Relaxed structures: In0.1875Ga0.8125As0.25Sb0.75/Al0.875Ga0.125As0.0625Sb0.9375 on GaSb(001)

Each layer is strained to the substrate's lattice, and an alloy is one quasirandom cell.

A superlattice of the two layers (Al21As8Ga22In5Sb40), relaxed in r2SCAN:
96
Lattice="8.6394 0 0 0 8.6394 0 0 0 36.5519" pbc="T T T"
Ga 0.063 4.308 0.626
Ga 4.264 4.28 0.632
In 0.119 0.016 0.789
Ga 4.201 0.055 0.836
Sb 6.485 4.219 2.079
Sb 2.167 4.32 2.233
Sb 6.412 0.11 2.279
As 2.231 0.03 2.377
Ga 2.2 6.554 3.723
Ga 2.115 2.124 3.771
Ga 6.561 2.223 3.815
In 6.444 6.424 3.76
As 0.023 2.245 5.179
Sb 4.327 2.171 5.283
Sb 0.1 6.404 5.299
Sb 4.226 6.489 5.417
In 0.008 0.136 6.779
Ga 0.04 4.187 6.754
Ga 4.311 0.058 6.878
Ga 4.295 4.277 6.852
Sb 6.488 4.269 8.328
Sb 6.414 0.045 8.447
Sb 2.159 4.247 8.357
Sb 2.224 0.058 8.465
Ga 2.181 6.436 9.83
Ga 6.455 6.452 9.846
Ga 2.185 2.195 10.008
Ga 6.446 2.183 10.008
As 0.017 2.234 11.28
Sb 0.007 6.393 11.305
As 4.288 2.166 11.395
Sb 4.306 6.457 11.423
In 0.102 0.102 12.828
Ga 0.007 4.194 12.767
Ga 4.312 4.173 12.846
Ga 4.211 0.131 12.863
Sb 6.405 0.135 14.333
Sb 6.51 4.167 14.326
Sb 2.133 4.271 14.339
As 2.232 0.056 14.393
Ga 2.178 6.571 15.73
Ga 2.097 2.078 15.871
In 6.471 6.484 15.862
Ga 6.572 2.13 16.011
As 0.06 2.104 17.366
Sb 4.286 2.137 17.398
Sb 0.139 6.517 17.401
Sb 4.188 6.51 17.436
Al 0.061 4.193 18.747
Al 0.124 0.11 18.89
Al 4.269 4.308 18.894
Al 4.188 0.022 18.995
Sb 6.521 4.301 20.309
As 2.131 0.037 20.408
Sb 6.5 0.022 20.353
Sb 2.121 4.289 20.417
Al 2.131 6.589 21.811
Al 2.155 2.056 21.872
Ga 6.486 2.171 21.89
Al 6.512 6.473 21.864
Sb 8.638 2.147 23.424
Sb 4.325 2.151 23.415
Sb 0.015 6.497 23.42
Sb 4.311 6.485 23.368
Ga 4.311 4.327 24.933
Al 8.628 0.002 24.976
Al 0.008 4.322 24.953
Al 4.33 8.626 24.956
Sb 2.162 0.001 26.502
Sb 2.17 4.321 26.496
Sb 6.468 4.324 26.505
Sb 6.475 8.636 26.515
Al 2.161 2.164 28.047
Al 2.159 6.478 28.049
Al 6.476 2.147 28.067
Al 6.477 6.493 28.068
Sb 0.011 2.15 29.62
Sb 4.307 2.135 29.609
Sb 0.006 6.49 29.615
Sb 4.31 6.506 29.606
Al 4.33 4.322 31.102
Al 8.624 4.324 31.154
Al 0.096 8.635 31.202
Al 4.221 8.638 31.204
Sb 2.185 4.336 32.636
As 2.161 8.625 32.627
Sb 6.475 0.002 32.665
Sb 6.448 4.32 32.706
Al 2.169 2.055 34.03
Al 2.187 6.586 34.097
Ga 6.453 2.136 34.223
Al 6.442 6.505 34.245
Sb 0.054 2.195 35.615
Sb 4.246 2.103 35.693
Sb 0.042 6.447 35.652
Sb 4.265 6.546 35.788
